Relaxed structures: Pm-3m CsPbCl3(100) on F-43m ZnSe(100)

1 cell of CsPbCl3(100) on 2 of ZnSe(100), with [001] along [001]; the film is strained by +0.4% and +0.4% in the plane and +0.1% along its normal. The learned potential PET-MAD placed the film on the substrate, for up to three pairs of terminations. DFT then relaxed up to 6 Å on each side of the interface, with the rest of the substrate held and the rest of the film rigid, and the same atoms of each slab alone.

The interface (12 Cl, 4 Cs, 4 Pb, 14 Se and 14 Zn atoms), relaxed in r2SCAN+rVV10:
48
Lattice="3.9914 3.9914 0 -3.9914 3.9914 0 0 0 53.76" pbc="T T F"
Zn 1.99 2.002 7.181
Se -0.246 1.996 7.305
Se 0.238 5.988 7.301
Zn -0.005 3.993 8.768
Zn 3.988 3.991 8.767
Se -2 4.002 10.197
Se 1.991 3.98 10.196
Zn -1.996 1.996 11.608
Zn 1.996 1.996 11.608
Se 0 1.996 13.019
Se 0 5.987 13.019
Zn 0 0 14.431
Zn 0 3.991 14.431
Se -1.996 3.991 15.842
Se 1.996 3.991 15.842
Zn -1.996 1.996 17.253
Zn 1.996 1.996 17.253
Se 0 1.996 18.664
Se 0 5.987 18.664
Zn 0.002 4.006 20.072
Zn 0.003 7.968 20.075
Se -1.991 3.991 21.48
Se 1.996 3.991 21.48
Zn -1.874 1.996 22.892
Zn 1.881 1.997 22.891
Se 0.003 6.024 24.102
Se 0.004 1.885 24.484
Zn 0.006 4.058 25.44
Pb 0.011 7.423 26.638
Cl -1.57 4.733 27.15
Cl 1.591 4.728 27.143
Cl 0.007 7.249 29.617
Cs 0.023 3.141 29.954
Cl -1.982 5.17 32.42
Cl 2.01 5.17 32.42
Pb 0.014 7.165 32.42
Cs 0.014 3.174 35.235
Cl 0.014 7.165 35.235
Cl -1.982 5.17 38.05
Cl 2.01 5.17 38.05
Pb 0.014 7.165 38.05
Cs 0.014 3.174 40.866
Cl 0.014 7.165 40.866
Cl -1.99 5.178 43.658
Cl 1.997 5.166 43.655
Pb 0.006 7.173 43.79
Cs 0.014 3.178 46.01
Cl -0.011 7.164 46.556

The strained slab of Pm-3m CsPbCl3(100) alone (12 Cl, 4 Cs and 4 Pb atoms), relaxed in r2SCAN+rVV10:
20
Lattice="3.9914 3.9914 0 -3.9914 3.9914 0 0 0 33.6" pbc="T T F"
Pb 0.009 7.16 6.993
Cl -1.987 5.165 7.358
Cl 2.012 5.156 7.356
Cl 0.02 7.149 9.649
Cs 0.012 3.168 9.672
Cl -1.986 5.165 12.505
Cl 2.006 5.165 12.505
Pb 0.01 7.161 12.505
Cs 0.01 3.17 15.32
Cl 0.01 7.161 15.32
Cl -1.986 5.165 18.135
Cl 2.006 5.165 18.135
Pb 0.01 7.161 18.135
Cs 0.01 3.17 20.95
Cl 0.01 7.161 20.95
Cl -1.994 5.173 23.743
Cl 1.993 5.162 23.739
Pb 0.002 7.168 23.874
Cs 0.01 3.173 26.094
Cl -0.015 7.16 26.64

The interface (12 Cl, 4 Cs, 4 Pb, 14 Se and 14 Zn atoms), relaxed in r2SCAN+rVV10:
48
Lattice="3.9914 3.9914 0 -3.9914 3.9914 0 0 0 53.76" pbc="T T F"
Zn 1.99 2.002 7.151
Se -0.246 1.996 7.274
Se 0.238 5.988 7.27
Zn -0.005 3.993 8.737
Zn 3.988 3.991 8.736
Se -2 4.002 10.166
Se 1.991 3.98 10.165
Zn -1.996 1.996 11.577
Zn 1.996 1.996 11.577
Se 0 1.996 12.988
Se 0 5.987 12.988
Zn 0 0 14.4
Zn 0 3.991 14.4
Se -1.996 3.991 15.811
Se 1.996 3.991 15.811
Zn -1.996 1.996 17.222
Zn 1.996 1.996 17.222
Se 0 1.996 18.633
Se 0 5.987 18.633
Zn -3.976 3.992 20.048
Zn -0.009 3.993 20.035
Se 1.989 3.993 21.432
Se -1.982 3.993 21.465
Zn 2.006 2.025 22.863
Zn 2.003 5.96 22.864
Se 0.018 1.802 24.309
Se 0.018 6.179 24.311
Zn -0.364 3.99 24.897
Cl -1.515 3.992 26.979
Cs 2.795 3.986 27.269
Pb -1.309 4.001 29.824
Cl 0.671 1.986 29.892
Cl 0.674 6.009 29.905
Cl -1.302 3.993 32.624
Cs 2.689 3.993 32.624
Cl 0.693 1.998 35.44
Pb -1.302 3.993 35.44
Cl 0.693 5.989 35.44
Cl -1.302 3.993 38.255
Cs 2.689 3.993 38.255
Cl 0.693 1.998 41.07
Pb -1.302 3.993 41.07
Cl 0.693 5.989 41.07
Cl -1.3 3.985 43.939
Cs 2.692 3.983 43.902
Cl 0.691 1.985 46.226
Cl 0.693 5.988 46.223
Pb -1.306 3.99 46.609

The strained slab of Pm-3m CsPbCl3(100) alone (12 Cl, 4 Cs and 4 Pb atoms), relaxed in r2SCAN+rVV10:
20
Lattice="3.9914 3.9914 0 -3.9914 3.9914 0 0 0 33.6" pbc="T T F"
Cl -1.359 3.977 6.984
Cs 2.778 3.985 7.551
Pb -1.275 3.985 9.75
Cl 0.737 2.003 9.851
Cl 0.743 5.963 9.861
Cl -1.302 3.993 12.652
Cs 2.689 3.993 12.652
Cl 0.693 1.998 15.467
Pb -1.302 3.993 15.467
Cl 0.693 5.989 15.467
Cl -1.302 3.993 18.282
Cs 2.689 3.993 18.282
Cl 0.693 1.998 21.098
Pb -1.302 3.993 21.098
Cl 0.693 5.989 21.098
Cs 2.692 3.983 23.93
Cl -1.3 3.985 23.967
Cl 0.691 1.985 26.253
Cl 0.693 5.988 26.25
Pb -1.306 3.99 26.637

The interface (12 Cl, 4 Cs, 4 Pb, 14 Se and 14 Zn atoms), relaxed in r2SCAN+rVV10:
48
Lattice="3.9914 3.9914 0 -3.9914 3.9914 0 0 0 56" pbc="T T F"
Se -0.01 1.993 6.929
Zn -0.003 0.492 8.655
Zn 0 3.499 8.652
Se -1.997 3.993 9.973
Se 1.991 3.994 9.975
Zn -1.974 5.989 11.402
Zn 1.976 5.99 11.404
Se 0 1.996 12.809
Se 0 5.987 12.809
Zn 0 0 14.22
Zn 0 3.991 14.22
Se -1.996 3.991 15.631
Se 1.996 3.991 15.631
Zn -1.996 1.996 17.042
Zn 1.996 1.996 17.042
Se 0 1.996 18.454
Se 0 5.987 18.454
Zn 0 0 19.865
Zn 0 3.991 19.865
Se -1.995 3.993 21.288
Se 1.995 3.995 21.263
Zn 2.016 2.024 22.683
Zn 1.976 5.963 22.688
Se 0.002 2.002 24.086
Se -0.001 6.006 24.137
Zn -0.497 3.977 25.424
Zn -3.506 4.048 25.458
Se -1.986 3.955 27.166
Cl -0.705 1.091 29.35
Cs -0.195 5.628 29.985
Pb -0.373 1.454 32.111
Cl -2.271 3.551 32.256
Cl 1.642 3.476 32.368
Cl -0.395 1.438 34.978
Cs -0.395 5.429 34.978
Pb -0.395 1.438 37.793
Cl -2.39 3.434 37.793
Cl 1.601 3.434 37.793
Cl -0.395 1.438 40.608
Cs -0.395 5.429 40.608
Pb -0.395 1.438 43.423
Cl -2.39 3.434 43.423
Cl 1.601 3.434 43.423
Cl -0.392 1.429 46.292
Cs -0.392 5.419 46.255
Cl -2.393 3.421 48.579
Cl 1.601 3.433 48.576
Pb -0.398 1.435 48.963
